Relaxed structures from a DFT study of these cases:
- an O vacancy with added F near the interface of amorphous HfO2 on amorphous Al2O3
- an O vacancy near the interface of amorphous HfO2 on amorphous Al2O3

They can include metastable forms and reference structures, such as a clean host or a free molecule. Learned potentials proposed many of the starting structures, and made any amorphous part.

A periodic cell (Al52FHf40O157, charge +1), relaxed in r2SCAN:
250
Lattice="11 0 0 0 11 0 0 0 23.3476" pbc="T T T"
Al 3.33 7.152 0.019
O 0.772 4.509 0.152
Hf 0.077 6.549 0.232
Hf 1.212 9.484 0.325
Hf 4.718 2.309 0.444
O 2.447 0.159 0.539
O 9.689 3.091 0.52
O 3.778 5.448 0.542
O 7.114 7.25 0.651
Hf 8.19 1.849 0.805
Hf 4.534 9.988 0.952
O 10.072 8.226 1.145
Hf 8.086 8.934 1.071
O 1.753 7.596 1.199
O 4.436 7.821 1.333
O 8.595 10.983 1.472
O 7.521 4.989 1.59
O 0.993 1.925 1.673
Hf 5.415 5.83 1.812
O 6.329 9.809 1.791
O 4.44 1.159 2.017
O 5.106 3.767 1.959
O 10.237 5.664 2.038
Hf 0.081 3.759 2.126
O 0.925 9.839 2.358
Hf 2.357 0.7 2.728
O 7.105 1.78 2.664
O 3.487 9.932 2.668
O 1.694 4.399 2.978
Hf 2.95 8.003 3.079
Hf 10.733 8.271 3.114
O 8.469 9.033 3.155
Hf 8.472 5.284 3.334
Hf 7.389 10.876 3.328
O 3.984 6.303 3.368
O 9.552 3.485 3.519
O 6.624 6.486 3.48
Hf 5.278 2.622 3.659
O 1.254 7.118 3.725
O 3.458 1.816 4.109
O 9.467 6.983 4.181
O 7.081 3.996 4.327
O 1.239 0.84 4.407
O 8.937 0.536 4.495
Hf 2.581 5.164 4.523
O 4.484 4.23 4.574
Hf 7.505 7.974 4.726
O 6.369 9.771 4.732
Hf 8.379 2.5 5.005
O 3.234 8.484 5.003
O 10.818 9.125 4.953
O 6.423 1.611 5.211
Hf 10.749 0.087 5.441
O 1.867 3.529 5.511
Hf 5.761 5.589 5.459
O 7.798 6.061 5.662
O 5.772 7.587 5.855
Hf 2.583 1.609 6.024
Hf 4.655 9.299 6.04
O 4.152 0.262 6.095
O 10.292 2.059 6.138
O 10.122 5.116 6.1
O 1.409 6.083 6.08
Hf 10.574 7.206 6.074
O 8.59 8.65 6.226
O 3.885 5.692 6.624
O 1.385 0.018 6.812
O 4.243 2.776 6.792
O 8.178 3.187 6.87
Hf 0.705 4.176 7.002
Hf 5.612 1.303 7.217
O 6.316 4.972 7.337
O 0.948 8.218 7.342
Hf 8.436 5.126 7.395
O 9.873 10.676 7.394
O 7.68 0.894 7.613
Hf 7.896 9.896 7.567
Hf 2.591 6.999 7.664
O 5.858 10.184 7.69
O 1.63 2.466 7.816
O 9.606 6.947 7.823
O 3.722 8.716 7.885
Hf 9.439 1.812 8.037
Hf 4.638 4.227 8.134
Hf 0.602 9.964 8.345
O 10.151 3.822 8.389
O 1.652 5.314 8.438
O 3.899 0.916 8.664
O 5.864 2.72 8.888
O 4.223 5.894 9.343
O 8.389 9.31 9.341
O 0.004 0.865 9.366
O 8.386 5.465 9.435
Hf 4.287 10.094 9.447
Hf 2.139 1.671 9.62
O 3.359 3.455 9.671
O 2.094 10.412 9.681
Hf 9.362 7.358 9.831
O 0.002 8.648 9.894
O 5.741 8.576 9.944
O 8.907 2.231 9.972
O 2.328 7.266 10.031
Hf 2.386 5.167 10.312
Hf 9.657 4.123 10.366
O 5.833 0.125 10.466
O 0.869 3.865 10.558
Hf 5.296 2.196 10.771
Hf 4.482 7.331 10.789
Hf 7.193 9.686 11.03
O 10.304 6.057 11.093
O 3.552 1.366 11.216
O 3.597 9.107 11.228
Hf 10.17 0.967 11.297
O 8.107 7.796 11.3
Hf 1.478 8.984 11.334
O 1.178 1.552 11.653
O 5.074 3.896 11.695
O 8.307 0.222 11.768
F 8.024 4.364 11.768
O 10.979 10.176 12.03
O 10.092 2.905 12.098
O 3.311 5.934 12.148
O 5.844 6.666 12.168
Al 0.814 3.325 12.273
O 6.581 2.037 12.734
Al 2.66 1.262 12.767
Al 5.04 5.218 12.813
Al 10.555 6.375 12.839
O 0.996 7.532 12.772
Al 7.399 7.348 12.916
O 6.843 9.139 12.949
O 0.645 4.95 13.137
Al 7.564 3.526 13.191
O 2.109 10.448 13.197
O 2.221 3.024 13.348
Al 8.124 0.963 13.41
O 4.196 0.694 13.646
O 9.891 0.722 13.633
Al 2.41 6.71 13.566
O 8.983 6.779 13.603
O 6.45 4.59 13.889
Al 0.358 10.654 13.861
O 3.429 8.134 13.999
Al 5.635 1.454 14.218
O 8.513 2.578 14.253
Al 3.549 10.016 14.259
O 4.449 5.68 14.486
O 6.944 0.284 14.564
Al 1.52 4.127 14.726
O 6.63 7.412 14.73
Al 6.78 9.472 14.708
O 0.905 1.216 14.838
Al 10.208 2.111 14.89
Al 4.79 7.471 15.003
O 2.001 5.869 15.089
O 10.868 9.623 15.195
O 10.83 3.764 15.323
Al 5.476 4.485 15.334
O 5.068 9.45 15.272
O 5.316 2.675 15.505
O 8.251 9.112 15.618
Al 8.291 7.147 15.729
O 3.077 10.837 15.781
O 8.421 5.272 15.925
Al 2.189 1.36 16.044
O 2.438 3.208 15.994
O 10.078 7.046 16.157
O 9.652 1.176 16.29
Al 10.219 5.163 16.416
Al 9.282 10.364 16.384
Al 0.081 8.44 16.492
O 4.254 7.203 16.66
Al 2.329 6.255 16.846
O 5.862 4.868 16.998
Al 4.307 10.272 17.012
O 1.638 7.904 17.178
Al 5.578 2.302 17.299
O 0.77 5.436 17.314
Al 7.669 4.727 17.406
O 7.37 7.14 17.447
O 5.373 0.614 17.528
O 7.292 2.85 17.45
Al 8.579 1.656 17.586
O 10.363 9.676 17.629
O 8.02 10.988 17.617
O 2.525 1.543 17.749
Al 2.56 3.379 17.797
Al 5.629 7.537 17.754
O 5.477 9.247 17.941
O 9.648 4.365 17.993
O 3.207 5.141 17.965
O 2.94 10.064 18.206
O 4.437 3.119 18.471
Al 4.91 4.949 18.538
Al 6.736 10.321 18.609
Al 2.113 8.648 18.707
O 1.2 3.506 18.966
Al 0.2 4.996 18.995
O 7.659 5.153 19.142
O 9.198 2.034 19.166
O 5.332 6.578 19.183
Al 7.99 7.043 19.242
Al 10.692 10.36 19.233
Al 2.689 0.497 19.262
O 0.858 0.623 19.542
O 9.694 7.002 19.522
O 7.543 8.92 19.462
Al 8.85 3.842 19.612
O 0.701 9.001 19.705
O 1.103 6.248 19.952
O 3.068 7.905 19.954
O 6.696 0.441 20.104
Al 0.994 2.28 20.212
O 2.751 1.962 20.329
O 5.355 4.442 20.31
Al 3.97 3.192 20.422
O 9.455 10.755 20.401
Al 8.276 1.262 20.529
Al 0.004 7.567 20.459
O 3.805 10.63 20.535
O 10.301 4.232 20.566
Al 2.684 6.299 20.772
O 7.845 3.03 20.859
Al 5.755 6.12 20.988
O 7.274 7.036 21.016
O 2.978 4.526 21.133
Al 3.999 8.877 21.147
Al 7.246 8.779 21.182
Al 5.294 0.316 21.273
O 5.077 2.256 21.456
Al 6.403 3.505 21.648
O 5.662 9.393 21.613
O 4.34 6.971 21.73
O 0.489 2.402 21.925
Al 9.566 10.631 22.143
O 0.11 8.101 22.182
O 8.508 1.022 22.317
Al 10.402 3.869 22.349
O 6.418 5.117 22.423
O 1.956 6.349 22.435
O 8.399 9.318 22.437
O 9.47 5.553 22.731
O 3.123 8.962 22.787
Al 2.526 4.563 22.91
O 0.101 10.955 22.904
O 5.197 0.419 23.055
O 2.841 2.802 23.249
Al 1.368 1.545 23.281
O 6.652 2.747 23.313
Al 7.806 5.749 23.322

A periodic cell (Al52FHf40O157, charge +1), relaxed in HSE06:
250
Lattice="11 0 0 0 11 0 0 0 23.3476" pbc="T T T"
Al 7.787 5.733 -0.002
Al 3.309 7.17 0.029
O 0.753 4.522 0.153
Hf 0.051 6.559 0.248
Hf 1.187 9.505 0.334
Hf 4.694 2.294 0.438
O 2.409 0.178 0.533
O 9.67 3.085 0.512
O 3.764 5.461 0.533
O 7.125 7.255 0.633
Hf 8.166 1.846 0.796
Hf 4.51 10 0.978
O 10.052 8.236 1.146
Hf 8.063 8.944 1.057
O 1.737 7.617 1.183
O 4.413 7.83 1.343
O 8.58 10.988 1.464
O 7.467 4.987 1.602
O 0.979 1.948 1.672
Hf 5.361 5.817 1.848
O 6.317 9.821 1.783
O 4.406 1.132 2.001
O 5.061 3.748 1.958
O 10.18 5.646 2.017
Hf 0.054 3.772 2.138
O 0.87 9.881 2.343
O 7.062 1.767 2.63
Hf 2.334 0.72 2.733
O 3.425 9.931 2.665
O 1.636 4.423 3.024
Hf 2.897 8.003 3.092
Hf 10.658 8.36 3.138
O 8.447 9.039 3.149
Hf 8.443 5.288 3.339
O 3.91 6.287 3.337
Hf 7.383 10.884 3.34
O 9.531 3.499 3.532
O 6.594 6.473 3.502
Hf 5.283 2.622 3.667
O 1.17 7.207 3.723
O 3.455 1.836 4.105
O 9.44 6.993 4.184
O 7.074 3.985 4.337
O 1.245 0.846 4.424
O 8.943 0.556 4.479
O 4.507 4.245 4.573
Hf 2.601 5.125 4.559
Hf 7.489 7.963 4.738
O 6.345 9.75 4.7
Hf 8.375 2.507 5.035
O 3.244 8.465 5.006
O 10.768 9.156 4.99
O 6.443 1.592 5.194
Hf 10.746 0.117 5.469
O 1.868 3.519 5.545
Hf 5.781 5.57 5.526
O 7.803 6.044 5.682
O 5.767 7.572 5.862
Hf 2.603 1.609 6.043
Hf 4.663 9.301 6.03
O 4.175 0.265 6.073
O 10.137 5.14 6.146
O 1.434 6.086 6.066
Hf 10.601 7.212 6.08
O 10.269 2.061 6.157
O 8.541 8.665 6.24
O 3.89 5.658 6.639
O 1.39 0.027 6.814
O 4.281 2.786 6.811
O 8.173 3.205 6.891
Hf 0.704 4.183 7.041
Hf 5.617 1.291 7.243
O 0.961 8.218 7.349
O 6.337 5.006 7.413
Hf 8.456 5.14 7.449
O 9.883 10.67 7.416
O 7.689 0.89 7.619
Hf 7.912 9.893 7.609
Hf 2.622 6.991 7.662
O 5.873 10.169 7.674
O 1.62 2.46 7.814
O 9.599 6.975 7.835
O 3.741 8.712 7.886
Hf 9.439 1.824 8.065
Hf 4.665 4.201 8.204
O 10.133 3.828 8.415
Hf 0.634 9.974 8.358
O 1.565 5.393 8.454
O 3.877 0.874 8.609
O 5.863 2.68 8.92
O 4.147 5.942 9.294
O 0.01 0.859 9.37
O 8.396 9.277 9.382
Hf 4.322 10.084 9.447
O 8.414 5.482 9.506
Hf 2.199 1.702 9.616
O 3.281 3.525 9.615
O 2.119 10.4 9.712
Hf 9.412 7.361 9.847
O 0.02 8.685 9.916
O 8.9 2.232 9.991
O 5.782 8.558 9.991
O 2.321 7.315 10.075
Hf 2.325 5.206 10.308
O 5.888 0.089 10.402
Hf 9.645 4.087 10.445
O 0.893 3.798 10.538
Hf 4.481 7.319 10.792
Hf 5.487 2.182 10.891
O 10.476 6.043 11.006
Hf 7.236 9.704 11.068
O 3.67 1.422 11.199
O 3.633 9.11 11.243
Hf 10.202 0.922 11.304
Hf 1.517 8.988 11.345
O 8.284 7.845 11.433
O 1.274 1.479 11.617
O 5.108 3.968 11.562
O 8.319 0.274 11.767
F 8.27 4.388 12.029
O 10.199 2.816 12.086
O 3.35 5.95 12.115
O 10.987 10.161 12.094
Al 0.908 3.221 12.232
O 5.912 6.675 12.15
Al 2.747 1.212 12.725
O 6.494 1.945 12.678
Al 10.694 6.264 12.743
Al 5.196 5.181 12.771
O 1.045 7.483 12.804
Al 7.426 7.332 12.921
O 6.881 9.131 12.992
O 0.742 4.857 13.081
O 2.126 10.445 13.227
Al 8.104 1.306 13.326
O 2.269 2.935 13.362
O 9.004 6.264 13.488
O 9.855 0.794 13.646
Al 2.52 6.691 13.57
O 4.229 0.656 13.664
Al 8.267 4.534 13.932
O 6.516 4.555 13.909
Al 0.335 10.694 13.872
O 3.495 8.139 13.998
Al 5.65 1.51 14.177
O 8.623 2.824 14.254
Al 3.586 10.011 14.265
O 4.479 5.686 14.41
O 7.04 0.444 14.576
Al 1.564 4.097 14.686
O 6.74 7.299 14.715
Al 6.833 9.677 14.671
O 0.882 1.208 14.887
Al 10.22 2.14 14.893
Al 4.883 7.486 14.965
O 2.022 5.846 15.075
O 5.153 9.452 15.241
O 10.808 9.641 15.194
O 10.858 3.825 15.304
Al 5.458 4.48 15.301
O 5.267 2.686 15.495
O 8.215 9.147 15.64
O 8.408 5.191 15.787
O 3.106 10.82 15.791
Al 8.201 7.271 15.873
Al 2.207 1.35 16.034
O 2.429 3.198 15.994
O 9.989 7.064 16.149
O 9.647 1.217 16.298
Al 10.252 5.182 16.409
Al 9.303 10.41 16.355
Al 0.05 8.451 16.486
O 4.298 7.209 16.61
Al 2.317 6.259 16.823
O 5.873 4.875 16.964
Al 4.308 10.286 17.041
O 1.624 7.918 17.15
Al 5.553 2.303 17.27
O 0.74 5.499 17.33
O 7.27 2.846 17.414
Al 7.672 4.686 17.374
O 5.378 0.618 17.535
O 7.358 7.107 17.464
Al 8.554 1.661 17.573
O 10.353 9.692 17.618
O 8.024 10.993 17.607
O 2.528 1.539 17.741
Al 2.555 3.374 17.791
Al 5.603 7.541 17.762
O 9.586 4.399 17.927
O 3.202 5.143 17.92
O 5.482 9.25 17.945
O 2.928 10.065 18.214
O 4.43 3.132 18.445
Al 4.906 4.945 18.51
Al 6.751 10.321 18.607
Al 2.086 8.652 18.701
O 1.163 3.527 18.929
Al 0.175 5.037 19.01
O 9.167 2.058 19.148
O 7.634 5.137 19.113
O 5.306 6.57 19.169
Al 10.678 10.377 19.225
Al 2.672 0.508 19.262
Al 7.988 7.011 19.268
O 7.567 8.905 19.437
O 0.843 0.639 19.533
O 9.703 6.937 19.508
Al 8.824 3.844 19.604
O 0.662 8.996 19.685
O 1.106 6.262 19.957
O 3.045 7.925 19.953
O 6.689 0.436 20.095
Al 0.976 2.307 20.194
O 2.731 1.997 20.293
O 5.337 4.445 20.297
Al 3.956 3.212 20.424
O 9.441 10.777 20.387
Al 8.258 1.272 20.52
O 10.281 4.236 20.541
Al 10.989 7.562 20.462
O 3.773 10.653 20.535
Al 2.68 6.321 20.789
O 7.827 3.034 20.851
Al 5.731 6.118 20.987
O 7.247 7.041 20.985
O 2.965 4.544 21.13
Al 3.972 8.897 21.146
Al 7.232 8.785 21.155
Al 5.277 0.314 21.26
O 5.059 2.258 21.442
O 5.646 9.399 21.548
Al 6.387 3.504 21.644
O 4.318 6.979 21.719
O 0.477 2.423 21.911
Al 9.54 10.64 22.13
O 0.072 8.088 22.174
O 8.483 1.028 22.303
Al 10.382 3.882 22.352
O 6.423 5.119 22.397
O 1.939 6.36 22.44
O 8.372 9.329 22.415
O 9.448 5.543 22.727
O 3.115 8.978 22.789
Al 2.507 4.579 22.908
O 0.075 10.957 22.883
O 5.164 0.405 23.037
O 2.827 2.816 23.237
Al 1.346 1.571 23.281
O 6.622 2.742 23.302

A periodic cell (Al52Hf40O158), relaxed in r2SCAN:
250
Lattice="11 0 0 0 11 0 0 0 23.3476" pbc="T T T"
Al 3.341 7.157 0.017
O 0.772 4.513 0.15
Hf 0.076 6.552 0.258
Hf 1.213 9.489 0.324
Hf 4.713 2.293 0.448
O 2.434 0.162 0.531
O 9.682 3.087 0.499
O 3.786 5.447 0.531
O 7.134 7.253 0.641
Hf 8.18 1.85 0.798
Hf 4.52 9.993 0.974
Hf 8.076 8.942 1.056
O 1.77 7.605 1.169
O 10.062 8.229 1.153
O 4.438 7.826 1.337
O 8.605 10.992 1.469
O 7.487 4.979 1.594
O 0.988 1.938 1.665
O 6.328 9.825 1.778
Hf 5.372 5.825 1.863
O 4.416 1.143 2.014
O 5.076 3.758 1.968
O 10.193 5.638 2.019
Hf 0.062 3.762 2.145
O 0.895 9.864 2.342
O 7.061 1.773 2.633
Hf 2.335 0.719 2.744
O 3.451 9.937 2.675
O 1.648 4.424 3.018
Hf 2.89 8.009 3.088
Hf 10.653 8.369 3.155
O 8.443 9.041 3.159
Hf 8.447 5.285 3.333
O 3.907 6.298 3.343
Hf 7.384 10.89 3.341
O 9.536 3.489 3.536
O 6.604 6.476 3.501
Hf 5.269 2.634 3.681
O 1.162 7.194 3.694
O 3.434 1.861 4.107
O 9.42 6.987 4.192
O 7.078 4.009 4.35
O 1.212 0.874 4.413
O 8.915 0.573 4.514
O 4.495 4.257 4.593
Hf 2.574 5.152 4.578
Hf 7.456 7.964 4.747
O 6.334 9.771 4.704
O 3.188 8.495 5.003
O 10.76 9.187 4.988
Hf 8.356 2.535 5.069
O 6.415 1.627 5.224
Hf 10.725 0.148 5.489
O 1.827 3.541 5.543
Hf 5.746 5.579 5.591
O 7.749 6.083 5.763
O 5.704 7.591 5.84
Hf 4.618 9.335 6.024
O 4.143 0.3 6.059
Hf 2.574 1.645 6.061
O 1.371 6.112 6.056
Hf 10.524 7.223 6.104
O 10.238 2.111 6.199
O 10.062 5.147 6.15
O 8.547 8.668 6.232
O 3.831 5.679 6.64
O 1.372 0.063 6.814
O 4.231 2.831 6.846
O 8.095 3.23 6.918
Hf 0.627 4.192 7.04
Hf 5.582 1.326 7.265
O 0.892 8.243 7.36
O 9.855 10.704 7.411
O 6.266 5.042 7.499
Hf 8.401 5.143 7.53
Hf 7.887 9.932 7.58
O 5.842 10.191 7.649
O 7.652 0.932 7.683
Hf 2.567 7.012 7.672
O 1.587 2.493 7.828
O 9.537 6.964 7.858
O 3.68 8.755 7.863
Hf 9.394 1.888 8.132
Hf 4.578 4.224 8.285
O 10.075 3.87 8.438
O 1.465 5.426 8.443
Hf 0.603 10.008 8.369
O 3.831 0.899 8.595
O 5.798 2.694 8.937
O 4.019 6.009 9.27
O 8.356 9.307 9.338
O 10.942 0.904 9.379
Hf 4.263 10.091 9.439
Hf 2.176 1.747 9.63
O 8.374 5.476 9.606
O 3.151 3.618 9.701
O 2.086 10.446 9.712
Hf 9.412 7.388 9.842
O 10.949 8.78 9.912
O 2.225 7.395 10.049
O 5.718 8.555 9.96
O 8.831 2.328 10.07
Hf 2.089 5.312 10.349
O 5.863 0.097 10.35
O 0.749 3.786 10.562
Hf 9.608 4.147 10.614
Hf 4.421 7.319 10.802
Hf 5.521 2.16 10.915
O 10.637 6.147 10.893
Hf 7.186 9.696 11.019
O 3.686 1.458 11.205
O 3.597 9.124 11.242
Hf 10.178 0.901 11.316
O 8.201 7.828 11.353
Hf 1.463 8.983 11.369
O 5.236 4.008 11.477
O 1.279 1.483 11.601
O 8.292 0.25 11.749
O 3.285 5.95 12.075
O 10.944 10.171 12.092
O 10.195 2.704 12.222
O 5.878 6.706 12.16
Al 0.887 3.225 12.259
O 9.058 4.92 12.509
Al 2.727 1.204 12.716
O 6.483 1.888 12.713
Al 5.245 5.167 12.746
Al 10.421 6.244 12.74
O 0.918 7.518 12.773
Al 7.402 7.434 12.919
O 0.806 4.95 13.043
O 6.814 9.186 12.951
O 2.092 10.397 13.185
O 2.282 2.949 13.345
Al 8.067 1.143 13.383
Al 2.324 6.641 13.494
O 4.175 0.626 13.667
O 9.787 0.638 13.739
O 8.994 7.056 13.758
O 6.574 4.5 13.861
Al 0.317 10.625 13.876
Al 8.306 4.324 14.008
O 3.399 8.065 13.966
Al 5.618 1.427 14.199
Al 3.521 9.954 14.245
O 8.56 2.638 14.343
O 4.513 5.589 14.382
O 6.967 0.337 14.614
Al 1.598 4.093 14.671
O 6.626 7.406 14.72
Al 6.775 9.547 14.704
O 0.906 1.185 14.808
Al 10.233 2.06 14.873
Al 4.787 7.398 14.91
O 2.053 5.825 15.077
O 10.87 3.786 15.237
O 5.052 9.432 15.232
O 10.87 9.6 15.237
Al 5.502 4.412 15.266
O 5.288 2.633 15.501
Al 8.386 7.258 15.568
O 8.237 9.142 15.639
O 8.498 5.144 15.666
O 3.048 10.772 15.781
Al 2.197 1.319 16.017
O 2.434 3.17 15.981
O 10.09 7.002 16.203
O 9.764 1.193 16.352
Al 10.336 5.155 16.385
Al 9.334 10.383 16.36
Al 0.098 8.411 16.523
O 4.271 7.136 16.586
Al 2.407 6.24 16.819
O 5.901 4.875 16.92
Al 4.334 10.213 16.964
O 1.669 7.878 17.178
Al 5.618 2.255 17.275
Al 7.715 4.849 17.336
O 0.833 5.418 17.316
O 7.476 6.955 17.349
O 7.316 2.867 17.407
O 5.398 0.559 17.524
O 8.051 0.01 17.591
Al 8.605 1.678 17.558
Al 5.696 7.453 17.638
O 10.361 9.644 17.643
O 2.543 1.515 17.727
Al 2.57 3.353 17.777
O 5.562 9.171 17.82
O 9.61 4.441 17.903
O 3.251 5.103 17.951
O 3 10.028 18.206
O 4.487 3.087 18.439
Al 4.964 4.91 18.495
Al 6.753 10.308 18.539
Al 2.142 8.628 18.704
O 1.18 3.489 18.935
Al 0.213 5.012 18.995
O 9.217 2.058 19.145
O 7.655 5.138 19.124
O 5.392 6.559 19.11
Al 2.72 0.479 19.238
Al 8.028 7.014 19.227
Al 10.709 10.343 19.23
O 7.583 8.89 19.384
O 0.884 0.6 19.53
O 9.736 6.966 19.507
Al 8.832 3.84 19.578
O 0.725 8.984 19.703
O 3.099 7.887 19.945
O 1.135 6.24 19.95
O 6.716 0.412 20.07
Al 1.008 2.263 20.188
O 2.766 1.966 20.285
O 5.354 4.442 20.287
Al 3.987 3.19 20.404
O 9.468 10.761 20.388
Al 8.281 1.261 20.499
O 10.283 4.25 20.529
Al 0.031 7.551 20.466
O 3.811 10.629 20.528
O 7.837 3.018 20.828
Al 2.715 6.287 20.774
Al 5.786 6.118 20.951
O 7.297 7.048 20.973
O 2.987 4.511 21.129
Al 7.276 8.791 21.119
Al 4.019 8.872 21.138
Al 5.312 0.304 21.255
O 5.091 2.243 21.43
O 5.689 9.39 21.549
Al 6.408 3.498 21.635
O 4.368 6.958 21.711
O 0.494 2.413 21.899
Al 9.56 10.641 22.135
O 0.108 8.09 22.183
O 8.494 1.026 22.299
Al 10.4 3.884 22.333
O 6.462 5.117 22.372
O 1.971 6.347 22.425
O 8.399 9.322 22.413
O 9.472 5.554 22.725
O 3.144 8.964 22.775
Al 2.527 4.563 22.905
O 0.098 10.96 22.889
O 5.187 0.402 23.041
O 2.844 2.798 23.24
Al 1.361 1.552 23.275
O 6.638 2.75 23.304
Al 7.806 5.738 23.336
